Relaxed structures from a DFT study of S substituting for Cu at the metastable form of the coincidence interface of Al-terminated θ-CuAl2(001) with Ta-terminated WC-type TaN(0001)

They can include metastable forms and reference structures, such as a clean host or a free molecule. Learned potentials proposed many of the starting structures, and made any amorphous part.

A slab (Al62Cu30N45STa60), relaxed in r2SCAN with the first 48 atoms held:
198
Lattice="6.0007 6.0007 0 -12.0015 6.0007 0 0 0 35.87" pbc="T T F"
N 1.967 2.003 13.746
N -9.244 5.205 13.701
N -1.64 5.608 13.749
N 5.959 5.995 13.748
N -4.458 6.418 13.737
N -7.236 7.208 13.728
N -5.248 9.198 13.729
N -0.849 2.811 13.8
N -3.647 3.6 13.75
N 3.955 4.006 13.758
N -6.449 4.395 13.77
N 1.171 4.793 13.791
N 3.167 6.791 13.792
N 0.359 7.603 13.777
N -2.434 8.411 13.771
Ta -2.058 4.021 15.233
Ta -4.83 4.807 15.187
Ta -7.667 5.622 15.172
Ta -0.032 5.969 15.22
Ta -10.415 6.375 15.155
Ta -2.847 6.792 15.186
Ta 1.994 7.993 15.224
Ta -8.406 8.381 15.191
Ta -3.663 9.628 15.174
Ta -6.42 10.367 15.196
Ta -1.217 1.165 15.271
Ta 0.796 3.179 15.269
Ta 2.786 5.175 15.32
Ta -5.641 7.603 15.251
Ta -0.816 8.777 15.311
Cu -6.507 4.689 17.241
Cu -2.725 8.471 17.238
Cu -9.609 7.434 17.337
Cu -5.468 11.582 17.341
Cu -2.266 2.542 17.418
Cu -0.575 4.23 17.422
Al -4.4 3.554 17.631
Al -8.997 4.958 17.6
Al -4.42 6.395 17.588
Al -1.588 6.365 17.612
Al 1.157 6.792 17.597
Al -7.696 9.639 17.56
Al -7.13 7.01 17.697
Al -5.054 9.099 17.7
Al 0.059 1.906 17.804
Al 1.781 4.058 17.799
Al 3.898 6.176 17.794
Al -0.806 8.773 18.719
Ta -1.244 1.205 6.514
Ta 0.756 3.206 6.514
Ta -2.042 4.003 6.514
Ta -4.841 4.802 6.507
Ta 2.757 5.206 6.514
Ta -7.642 5.603 6.5
Ta -0.041 6.003 6.515
Ta -10.445 6.406 6.503
Ta -2.84 6.802 6.507
Ta -5.642 7.604 6.5
Ta 1.959 8.003 6.515
Ta -8.445 8.406 6.504
Ta -0.84 8.802 6.508
Ta -3.642 9.604 6.5
Ta -6.445 10.406 6.504
N 1.955 2.007 7.98
N -0.843 2.805 7.99
N -3.642 3.603 7.987
N 3.955 4.007 7.981
N -6.442 4.402 7.979
N 1.157 4.805 7.99
N -9.245 5.205 7.973
N -1.641 5.603 7.987
N 5.955 6.007 7.98
N -4.442 6.403 7.978
N 3.157 6.805 7.991
N -7.245 7.206 7.974
N 0.359 7.604 7.989
N -2.441 8.404 7.979
N -5.245 9.206 7.974
Ta -1.239 1.2 9.416
Ta 0.762 3.2 9.416
Ta -2.037 3.998 9.415
Ta -4.837 4.797 9.406
Ta 2.762 5.2 9.417
Ta -7.637 5.598 9.396
Ta -0.036 5.998 9.416
Ta -10.44 6.4 9.399
Ta -2.836 6.798 9.406
Ta -5.637 7.599 9.397
Ta 1.964 7.998 9.416
Ta -8.439 8.401 9.401
Ta -0.836 8.798 9.41
Ta -3.637 9.599 9.396
Ta -6.439 10.401 9.402
N -9.241 5.202 10.846
N 1.957 2.007 10.859
N -0.841 2.802 10.879
N -3.64 3.599 10.871
N 3.957 4.005 10.863
N -6.441 4.398 10.861
N 1.161 4.802 10.88
N -1.638 5.602 10.87
N 5.955 6.005 10.86
N -4.441 6.402 10.858
N 3.16 6.801 10.881
N -7.241 7.203 10.851
N 0.36 7.602 10.876
N -2.436 8.402 10.862
N -5.242 9.202 10.851
Ta -1.239 1.201 12.338
Ta 0.761 3.2 12.337
Ta -2.037 3.999 12.325
Ta -4.84 4.798 12.311
Ta 2.763 5.199 12.34
Ta -7.637 5.597 12.295
Ta -0.035 6 12.329
Ta -10.441 6.402 12.293
Ta -2.837 6.801 12.311
Ta -5.639 7.6 12.303
Ta 1.962 7.997 12.33
Ta -8.439 8.402 12.305
Ta -0.837 8.799 12.333
Ta -3.636 9.598 12.295
Ta -6.441 10.401 12.306
Cu -3.451 1.919 19.335
Cu 0.041 5.392 19.347
Cu -8.826 8.347 19.334
Cu -6.374 10.781 19.33
Cu -5.935 5.178 19.447
Cu -3.22 7.887 19.436
Al -1.93 3.881 19.82
Al -10.262 6.226 19.883
Al -1.156 1.06 20.39
Al 0.886 3.102 20.379
Al -8.304 4.271 20.596
Al -7.072 7.111 20.643
Al -5.151 9.037 20.649
Al 3.77 4.204 20.745
Al -3.871 5.822 20.721
Al 1.913 6.05 20.718
Al -1.123 7.11 20.742
Al -5.18 3.078 20.755
Cu -3.107 2.144 21.689
Cu -0.167 5.043 21.707
Cu -9.182 8.024 21.669
Cu -6.052 11.133 21.697
Cu -6.124 5.106 21.831
Cu -3.142 8.088 21.793
Al 0.808 1.157 22.872
Al -1.1 3.041 22.854
Al 1.911 4.116 22.923
Al 3.87 6.057 22.894
Al -8.153 6.029 22.981
Al -2.197 6.005 23.016
Al -5.167 7.124 23.006
Al 0.783 7.136 22.969
Al -7.048 9.061 22.95
Al -1.114 9.072 22.978
Al -4.071 10.125 22.985
Al -4.088 4.148 23.054
Cu -3.166 2.085 24.103
Cu -0.128 5.053 24.13
Cu -9.107 8.099 24.07
Cu -3.14 8.056 24.196
Cu -6.091 11.115 24.2
Cu -6.133 5.081 24.271
Al -1.051 1.234 25.085
Al -9.948 5.988 25.099
Al 1.982 5.942 25.154
Al -5.229 2.987 25.345
Al 0.883 3.043 25.292
Al -2.138 4.038 25.314
Al 3.951 4.026 25.311
Al -1.133 7.051 25.304
Al -5.161 9.064 25.318
Al -4.043 5.963 25.382
Al -7.099 7.171 25.359
Al -2.142 10.034 25.378
Cu -3.253 1.842 26.612
Cu -9.187 7.979 26.565
Cu -3.177 8.052 26.644
Cu -0.01 4.963 26.702
Cu -6.119 5.184 26.765
Cu 4.4 5.931 27.057
Al -11.249 6.604 27.385
Al -1.138 2.626 27.485
Al -2.24 5.715 27.495
Al -8.478 5.86 27.462
Al -5.376 7.361 27.636
Al 0.225 7.372 27.58
Al -4.199 3.751 27.74
Al 2.182 5.687 27.911
Al -7.965 9.672 27.947
Al -4.316 9.961 27.881
Al 1.327 3.209 28.046
Al -1.361 9.454 28.004
S -6.137 8.976 29.138
Al -2.812 7.71 29.17
Al -4.248 5.592 29.469

A slab (Al62Cu31N45Ta60), relaxed in r2SCAN with the first 48 atoms held:
198
Lattice="6.0007 6.0007 0 -12.0015 6.0007 0 0 0 35.87" pbc="T T F"
N 1.967 2.003 13.746
N -9.244 5.205 13.701
N -1.64 5.608 13.749
N 5.959 5.995 13.748
N -4.458 6.418 13.737
N -7.236 7.208 13.728
N -5.248 9.198 13.729
N -0.849 2.811 13.8
N -3.647 3.6 13.75
N 3.955 4.006 13.758
N -6.449 4.395 13.77
N 1.171 4.793 13.791
N 3.167 6.791 13.792
N 0.359 7.603 13.777
N -2.434 8.411 13.771
Ta -2.058 4.021 15.233
Ta -4.83 4.807 15.187
Ta -7.667 5.622 15.172
Ta -0.032 5.969 15.22
Ta -10.415 6.375 15.155
Ta -2.847 6.792 15.186
Ta 1.994 7.993 15.224
Ta -8.406 8.381 15.191
Ta -3.663 9.628 15.174
Ta -6.42 10.367 15.196
Ta -1.217 1.165 15.271
Ta 0.796 3.179 15.269
Ta 2.786 5.175 15.32
Ta -5.641 7.603 15.251
Ta -0.816 8.777 15.311
Cu -6.507 4.689 17.241
Cu -2.725 8.471 17.238
Cu -9.609 7.434 17.337
Cu -5.468 11.582 17.341
Cu -2.266 2.542 17.418
Cu -0.575 4.23 17.422
Al -4.4 3.554 17.631
Al -8.997 4.958 17.6
Al -4.42 6.395 17.588
Al -1.588 6.365 17.612
Al 1.157 6.792 17.597
Al -7.696 9.639 17.56
Al -7.13 7.01 17.697
Al -5.054 9.099 17.7
Al 0.059 1.906 17.804
Al 1.781 4.058 17.799
Al 3.898 6.176 17.794
Al -0.806 8.773 18.719
Ta -1.244 1.205 6.514
Ta 0.756 3.206 6.514
Ta -2.042 4.003 6.514
Ta -4.841 4.802 6.507
Ta 2.757 5.206 6.515
Ta -7.642 5.603 6.5
Ta -0.041 6.003 6.515
Ta -10.445 6.406 6.503
Ta -2.84 6.802 6.507
Ta -5.642 7.604 6.5
Ta 1.959 8.003 6.515
Ta -8.445 8.406 6.504
Ta -0.84 8.802 6.508
Ta -3.642 9.604 6.5
Ta -6.445 10.406 6.504
N 1.955 2.007 7.98
N -0.843 2.805 7.99
N -3.642 3.603 7.987
N 3.955 4.007 7.981
N -6.442 4.402 7.979
N 1.157 4.805 7.99
N -9.245 5.205 7.973
N -1.641 5.603 7.987
N 5.955 6.007 7.98
N -4.442 6.403 7.978
N 3.157 6.805 7.991
N -7.245 7.206 7.973
N 0.358 7.604 7.988
N -2.441 8.404 7.979
N -5.245 9.206 7.974
Ta -1.239 1.2 9.416
Ta 0.762 3.2 9.416
Ta -2.037 3.998 9.415
Ta -4.837 4.797 9.406
Ta 2.762 5.2 9.417
Ta -7.637 5.598 9.396
Ta -0.036 5.998 9.416
Ta -10.44 6.401 9.399
Ta -2.836 6.798 9.405
Ta -5.638 7.599 9.397
Ta 1.964 7.998 9.416
Ta -8.439 8.401 9.401
Ta -0.836 8.798 9.41
Ta -3.637 9.599 9.396
Ta -6.439 10.401 9.402
N -9.241 5.202 10.846
N 1.957 2.007 10.859
N -0.841 2.802 10.879
N -3.64 3.599 10.87
N 3.957 4.006 10.863
N -6.441 4.398 10.861
N 1.161 4.802 10.88
N -1.638 5.602 10.87
N 5.955 6.005 10.86
N -4.441 6.402 10.858
N 3.16 6.801 10.881
N -7.241 7.203 10.851
N 0.36 7.602 10.876
N -2.436 8.402 10.862
N -5.242 9.202 10.851
Ta -1.239 1.201 12.338
Ta 0.761 3.2 12.337
Ta -2.037 3.999 12.325
Ta -4.84 4.797 12.311
Ta 2.763 5.2 12.34
Ta -7.637 5.597 12.295
Ta -0.035 6 12.329
Ta -10.441 6.402 12.293
Ta -2.837 6.801 12.311
Ta -5.639 7.6 12.303
Ta 1.962 7.997 12.33
Ta -8.439 8.402 12.305
Ta -0.837 8.799 12.333
Ta -3.636 9.598 12.295
Ta -6.441 10.401 12.306
Cu -3.438 1.904 19.336
Cu -8.832 8.346 19.321
Cu -6.374 10.779 19.32
Cu -5.901 5.183 19.426
Cu 0.041 5.399 19.355
Cu -3.21 7.885 19.451
Al -1.91 3.871 19.83
Al -10.264 6.233 19.884
Al -1.146 1.071 20.365
Al 0.874 3.119 20.389
Al -8.321 4.243 20.577
Al -7.084 7.104 20.613
Al -5.152 9.034 20.629
Al -5.158 3.082 20.74
Al 3.751 4.219 20.709
Al -3.855 5.814 20.722
Al 1.904 6.061 20.744
Al -1.117 7.138 20.768
Cu -3.069 2.177 21.684
Cu -0.187 5.076 21.724
Cu -9.179 8.052 21.652
Cu -6.069 11.139 21.664
Cu -6.156 5.094 21.777
Cu -3.157 8.09 21.834
Al 0.82 1.166 22.835
Al -1.07 3.077 22.9
Al 1.87 4.143 22.908
Al -8.257 6.01 22.884
Al 3.845 6.096 22.896
Al -7.083 9.063 22.896
Al -4.087 4.184 23.04
Al -5.175 7.107 22.965
Al 0.81 7.167 22.997
Al -1.136 9.072 23.005
Al -4.103 10.124 22.996
Al -2.19 6.073 23.079
Cu -3.104 2.13 24.088
Cu -9.167 8.146 24.077
Cu -6.139 11.117 24.067
Cu -6.162 5.089 24.19
Cu -0.137 5.112 24.169
Cu -3.2 8.091 24.276
Al -7.156 7.15 25.016
Al -1.011 1.234 25.204
Al -10.081 6.097 25.209
Al -5.193 3.061 25.302
Al 0.879 3.085 25.308
Al 3.857 4.164 25.314
Al 1.946 6.074 25.293
Al -8.23 4.119 25.373
Al -2.206 4.218 25.351
Al -1.094 7.19 25.383
Al -5.252 9.09 25.382
Al -4.19 6.074 25.509
Cu -3.087 2.149 26.534
Cu -6.137 11.22 26.471
Cu -6.208 5.11 26.709
Cu -0.109 5.107 26.663
Cu -3.286 8.102 26.725
Cu -8.933 8.16 26.655
Al -6.466 7.485 27.386
Al 0.958 1.154 27.547
Al -0.937 2.946 27.513
Al 2.013 4.244 27.528
Al -8.51 5.817 27.464
Al 3.886 6.227 27.517
Al 0.811 7.242 27.512
Al -4.203 3.909 27.678
Al -2.06 6.08 27.707
Al -1.09 9.056 27.769
Al -4.426 10.178 27.886
Al -7.318 9.8 28.125
Al -4.516 6.28 28.581
Cu -5.407 8.478 29.234
Al -2.998 8.335 29.368

A slab (Al62Cu30N45STa60), relaxed in r2SCAN with the first 48 atoms held:
198
Lattice="6.0007 6.0007 0 -12.0015 6.0007 0 0 0 35.87" pbc="T T F"
N 1.967 2.003 13.746
N -9.244 5.205 13.701
N -1.64 5.608 13.749
N 5.959 5.995 13.748
N -4.458 6.418 13.737
N -7.236 7.208 13.728
N -5.248 9.198 13.729
N -0.849 2.811 13.8
N -3.647 3.6 13.75
N 3.955 4.006 13.758
N -6.449 4.395 13.77
N 1.171 4.793 13.791
N 3.167 6.791 13.792
N 0.359 7.603 13.777
N -2.434 8.411 13.771
Ta -2.058 4.021 15.233
Ta -4.83 4.807 15.187
Ta -7.667 5.622 15.172
Ta -0.032 5.969 15.22
Ta -10.415 6.375 15.155
Ta -2.847 6.792 15.186
Ta 1.994 7.993 15.224
Ta -8.406 8.381 15.191
Ta -3.663 9.628 15.174
Ta -6.42 10.367 15.196
Ta -1.217 1.165 15.271
Ta 0.796 3.179 15.269
Ta 2.786 5.175 15.32
Ta -5.641 7.603 15.251
Ta -0.816 8.777 15.311
Cu -6.507 4.689 17.241
Cu -2.725 8.471 17.238
Cu -9.609 7.434 17.337
Cu -5.468 11.582 17.341
Cu -2.266 2.542 17.418
Cu -0.575 4.23 17.422
Al -4.4 3.554 17.631
Al -8.997 4.958 17.6
Al -4.42 6.395 17.588
Al -1.588 6.365 17.612
Al 1.157 6.792 17.597
Al -7.696 9.639 17.56
Al -7.13 7.01 17.697
Al -5.054 9.099 17.7
Al 0.059 1.906 17.804
Al 1.781 4.058 17.799
Al 3.898 6.176 17.794
Al -0.806 8.773 18.719
Ta -1.244 1.205 6.514
Ta 0.756 3.206 6.513
Ta -2.041 4.003 6.514
Ta -4.841 4.802 6.507
Ta 2.757 5.206 6.514
Ta -7.642 5.603 6.5
Ta -0.041 6.003 6.515
Ta -10.445 6.406 6.503
Ta -2.84 6.802 6.507
Ta -5.642 7.604 6.5
Ta 1.959 8.003 6.515
Ta -8.445 8.406 6.504
Ta -0.84 8.802 6.508
Ta -3.642 9.604 6.5
Ta -6.445 10.406 6.504
N 1.955 2.007 7.98
N -0.843 2.804 7.989
N -3.642 3.602 7.987
N 3.955 4.007 7.981
N -6.442 4.402 7.979
N 1.157 4.805 7.99
N -9.245 5.205 7.973
N -1.641 5.603 7.987
N 5.955 6.007 7.98
N -4.442 6.403 7.978
N 3.157 6.805 7.99
N -7.245 7.206 7.973
N 0.358 7.604 7.988
N -2.441 8.404 7.979
N -5.245 9.206 7.973
Ta -1.239 1.199 9.416
Ta 0.762 3.2 9.415
Ta -2.037 3.998 9.415
Ta -4.837 4.797 9.405
Ta 2.762 5.2 9.417
Ta -7.637 5.598 9.396
Ta -0.036 5.998 9.416
Ta -10.44 6.4 9.399
Ta -2.836 6.798 9.405
Ta -5.637 7.599 9.397
Ta 1.964 7.998 9.416
Ta -8.439 8.401 9.401
Ta -0.835 8.798 9.409
Ta -3.637 9.599 9.396
Ta -6.439 10.401 9.402
N -9.241 5.201 10.846
N 1.957 2.007 10.859
N -0.841 2.802 10.879
N -3.64 3.599 10.87
N 3.957 4.005 10.863
N -6.441 4.398 10.861
N 1.161 4.802 10.88
N -1.638 5.601 10.87
N 5.955 6.005 10.86
N -4.441 6.402 10.858
N 3.16 6.801 10.881
N -7.241 7.203 10.851
N 0.36 7.602 10.875
N -2.436 8.402 10.861
N -5.242 9.202 10.851
Ta -1.239 1.201 12.338
Ta 0.761 3.2 12.336
Ta -2.037 3.999 12.325
Ta -4.84 4.797 12.311
Ta 2.763 5.199 12.34
Ta -7.637 5.597 12.295
Ta -0.034 6 12.329
Ta -10.441 6.402 12.293
Ta -2.836 6.801 12.311
Ta -5.639 7.6 12.303
Ta 1.962 7.997 12.33
Ta -8.439 8.402 12.305
Ta -0.837 8.799 12.333
Ta -3.636 9.598 12.295
Ta -6.441 10.4 12.306
Cu -3.443 1.89 19.323
Cu 0.055 5.388 19.337
Cu -6.388 10.772 19.325
Cu -3.215 7.852 19.422
Cu -8.825 8.33 19.366
Cu -5.957 5.197 19.45
Al -1.897 3.851 19.83
Al -10.256 6.222 19.89
Al -1.127 1.055 20.345
Al 0.924 3.096 20.402
Al -8.284 4.266 20.585
Al -5.135 9.053 20.628
Al -5.153 3.091 20.722
Al -3.859 5.798 20.702
Al 1.94 6.006 20.712
Al -7.074 7.122 20.692
Al -1.11 7.116 20.725
Al 3.803 4.171 20.794
Cu -3.062 2.135 21.65
Cu -0.171 5.034 21.684
Cu -6.01 11.18 21.67
Cu -6.141 5.1 21.827
Cu -9.143 8.037 21.769
Cu -3.141 8.089 21.773
Al -1.051 3.017 22.867
Al 3.898 6.069 22.894
Al 0.782 7.159 22.898
Al -4.009 10.181 22.938
Al 0.896 1.169 22.999
Al -4.069 4.15 23.017
Al 1.893 4.075 22.971
Al -2.183 6.011 22.993
Al -5.164 7.11 22.956
Al -7.051 9.043 22.99
Al -1.124 9.068 22.961
Al -8.165 6.082 23.089
Cu -3.091 2.084 24.037
Cu -0.149 5.057 24.112
Cu -6.052 11.13 24.09
Cu -3.134 8.038 24.164
Cu -6.125 5.079 24.256
Cu -9.065 8.157 24.321
Al 1.888 6.053 25.06
Al -5.182 9.031 25.132
Al -5.161 2.944 25.246
Al -1.032 1.152 25.279
Al -2.128 4.068 25.279
Al 3.914 4.307 25.302
Al -1.1 7.1 25.297
Al -4.07 5.955 25.388
Al -10.005 6.1 25.399
Al -2.161 10.047 25.361
Al 0.866 3.057 25.469
Al -7.077 7.05 25.469
Cu -3.144 1.904 26.506
Cu -5.982 11.05 26.538
Cu -0.07 5.076 26.649
Cu -3.284 7.98 26.576
Cu -6.057 4.884 26.705
Al -8.907 8.394 27.032
Al -3.867 3.903 27.521
Al 2.3 5.137 27.452
Al 0.623 7.334 27.481
Al -3.913 10.217 27.538
Al -1.067 2.989 27.574
Al -5.923 8.457 27.589
Al -2.101 6.008 27.65
Al 0.784 1.044 27.754
Al -7.957 5.896 27.798
Cu 4.412 6.581 27.779
Al -1.339 9.05 27.852
Al -4.724 6.223 28.252
Al -7.456 10.294 28.403
S -9.316 7.293 29.098
Al -3.457 8.215 29.246

A slab (Al62Cu31N45Ta60), relaxed in r2SCAN with the first 48 atoms held:
198
Lattice="6.0007 6.0007 0 -12.0015 6.0007 0 0 0 35.87" pbc="T T F"
N 1.967 2.003 13.746
N -9.244 5.205 13.701
N -1.64 5.608 13.749
N 5.959 5.995 13.748
N -4.458 6.418 13.737
N -7.236 7.208 13.728
N -5.248 9.198 13.729
N -0.849 2.811 13.8
N -3.647 3.6 13.75
N 3.955 4.006 13.758
N -6.449 4.395 13.77
N 1.171 4.793 13.791
N 3.167 6.791 13.792
N 0.359 7.603 13.777
N -2.434 8.411 13.771
Ta -2.058 4.021 15.233
Ta -4.83 4.807 15.187
Ta -7.667 5.622 15.172
Ta -0.032 5.969 15.22
Ta -10.415 6.375 15.155
Ta -2.847 6.792 15.186
Ta 1.994 7.993 15.224
Ta -8.406 8.381 15.191
Ta -3.663 9.628 15.174
Ta -6.42 10.367 15.196
Ta -1.217 1.165 15.271
Ta 0.796 3.179 15.269
Ta 2.786 5.175 15.32
Ta -5.641 7.603 15.251
Ta -0.816 8.777 15.311
Cu -6.507 4.689 17.241
Cu -2.725 8.471 17.238
Cu -9.609 7.434 17.337
Cu -5.468 11.582 17.341
Cu -2.266 2.542 17.418
Cu -0.575 4.23 17.422
Al -4.4 3.554 17.631
Al -8.997 4.958 17.6
Al -4.42 6.395 17.588
Al -1.588 6.365 17.612
Al 1.157 6.792 17.597
Al -7.696 9.639 17.56
Al -7.13 7.01 17.697
Al -5.054 9.099 17.7
Al 0.059 1.906 17.804
Al 1.781 4.058 17.799
Al 3.898 6.176 17.794
Al -0.806 8.773 18.719
Ta -1.244 1.205 6.514
Ta 0.756 3.205 6.514
Ta -2.041 4.003 6.514
Ta -4.841 4.802 6.507
Ta 2.757 5.206 6.515
Ta -7.642 5.603 6.5
Ta -0.041 6.003 6.515
Ta -10.445 6.406 6.503
Ta -2.84 6.802 6.507
Ta -5.642 7.604 6.5
Ta 1.959 8.003 6.515
Ta -8.445 8.406 6.504
Ta -0.84 8.802 6.508
Ta -3.642 9.604 6.5
Ta -6.445 10.406 6.504
N 1.955 2.007 7.98
N -0.843 2.804 7.99
N -3.642 3.602 7.987
N 3.955 4.007 7.981
N -6.442 4.402 7.979
N 1.157 4.805 7.99
N -9.245 5.205 7.973
N -1.641 5.603 7.987
N 5.955 6.007 7.98
N -4.442 6.403 7.978
N 3.157 6.805 7.991
N -7.245 7.206 7.974
N 0.358 7.604 7.989
N -2.441 8.404 7.979
N -5.245 9.206 7.974
Ta -1.239 1.199 9.416
Ta 0.762 3.2 9.416
Ta -2.037 3.998 9.415
Ta -4.837 4.797 9.406
Ta 2.762 5.2 9.417
Ta -7.637 5.598 9.396
Ta -0.036 5.998 9.416
Ta -10.44 6.4 9.399
Ta -2.836 6.798 9.406
Ta -5.637 7.599 9.397
Ta 1.964 7.998 9.416
Ta -8.439 8.401 9.401
Ta -0.836 8.798 9.41
Ta -3.637 9.599 9.396
Ta -6.439 10.401 9.402
N -9.241 5.201 10.847
N 1.957 2.007 10.859
N -0.841 2.802 10.879
N -3.64 3.599 10.871
N 3.957 4.005 10.863
N -6.44 4.397 10.861
N 1.161 4.802 10.88
N -1.638 5.601 10.87
N 5.955 6.005 10.86
N -4.441 6.402 10.858
N 3.16 6.801 10.881
N -7.241 7.203 10.851
N 0.36 7.602 10.876
N -2.436 8.402 10.862
N -5.242 9.202 10.851
Ta -1.239 1.201 12.338
Ta 0.761 3.2 12.336
Ta -2.037 3.998 12.325
Ta -4.839 4.797 12.311
Ta 2.763 5.199 12.34
Ta -7.637 5.597 12.295
Ta -0.035 6 12.329
Ta -10.441 6.402 12.293
Ta -2.836 6.801 12.311
Ta -5.638 7.6 12.303
Ta 1.962 7.996 12.33
Ta -8.439 8.402 12.305
Ta -0.837 8.798 12.333
Ta -3.636 9.598 12.295
Ta -6.441 10.4 12.306
Cu -3.451 1.905 19.331
Cu 0.061 5.4 19.341
Cu -8.828 8.332 19.344
Cu -6.383 10.778 19.32
Cu -5.902 5.195 19.434
Cu -3.223 7.882 19.445
Al -1.883 3.851 19.826
Al -10.274 6.22 19.88
Al -1.148 1.056 20.369
Al 0.895 3.105 20.396
Al -8.295 4.274 20.59
Al -7.068 7.117 20.641
Al -5.146 9.059 20.636
Al -5.174 3.089 20.745
Al 3.772 4.194 20.741
Al -3.852 5.821 20.738
Al 1.93 6.042 20.735
Al -1.121 7.13 20.739
Cu -3.074 2.179 21.665
Cu -0.186 5.067 21.692
Cu -9.171 8.028 21.702
Cu -6.071 11.148 21.679
Cu -6.141 5.119 21.805
Cu -3.143 8.125 21.812
Al 0.816 1.132 22.892
Al -1.058 3.039 22.852
Al 1.874 4.122 22.924
Al 3.848 6.11 22.908
Al 0.791 7.188 22.936
Al -7.073 9.047 22.948
Al -4.085 4.182 23.041
Al -8.187 6.024 23.007
Al -2.195 6.071 23.046
Al -5.153 7.134 22.98
Al -1.1 9.101 22.984
Al -4.101 10.184 22.983
Cu -3.109 2.136 24.069
Cu -0.162 5.089 24.108
Cu -9.152 8.079 24.122
Cu -6.188 11.114 24.127
Cu -6.105 5.091 24.247
Cu -3.126 8.138 24.204
Al 0.686 2.996 25.239
Al 3.724 4.231 25.2
Al 1.841 6.141 25.156
Al -6.965 7.139 25.233
Al -2.186 4.161 25.259
Al -10.227 5.93 25.305
Al -1.042 7.196 25.326
Al -5.175 9.125 25.297
Al -1.214 1.048 25.442
Al -5.146 3.085 25.367
Al -8.143 4.18 25.375
Al -4.061 6.101 25.42
Al -9.102 7.987 26.488
Cu -3.142 2.115 26.57
Cu -0.107 5.083 26.585
Cu -3.151 8.177 26.603
Cu -6.352 11.024 26.668
Cu -6.115 5.212 26.806
Cu 3.098 5.691 27.199
Al -3.842 4.208 27.549
Al -1.144 3.066 27.57
Al 0.862 7.15 27.571
Al 0.631 1.033 27.689
Al -0.935 9.057 27.715
Al -8.957 5.214 27.837
Al -1.918 6.267 27.758
Al 1.499 3.782 27.929
Al -5.126 9.393 28.011
Al -7.047 7.174 28.07
Al -4.495 6.724 28.169
Al -7.837 9.731 28.236
Cu -9.285 7.681 28.813
Al -2.975 8.638 29.27
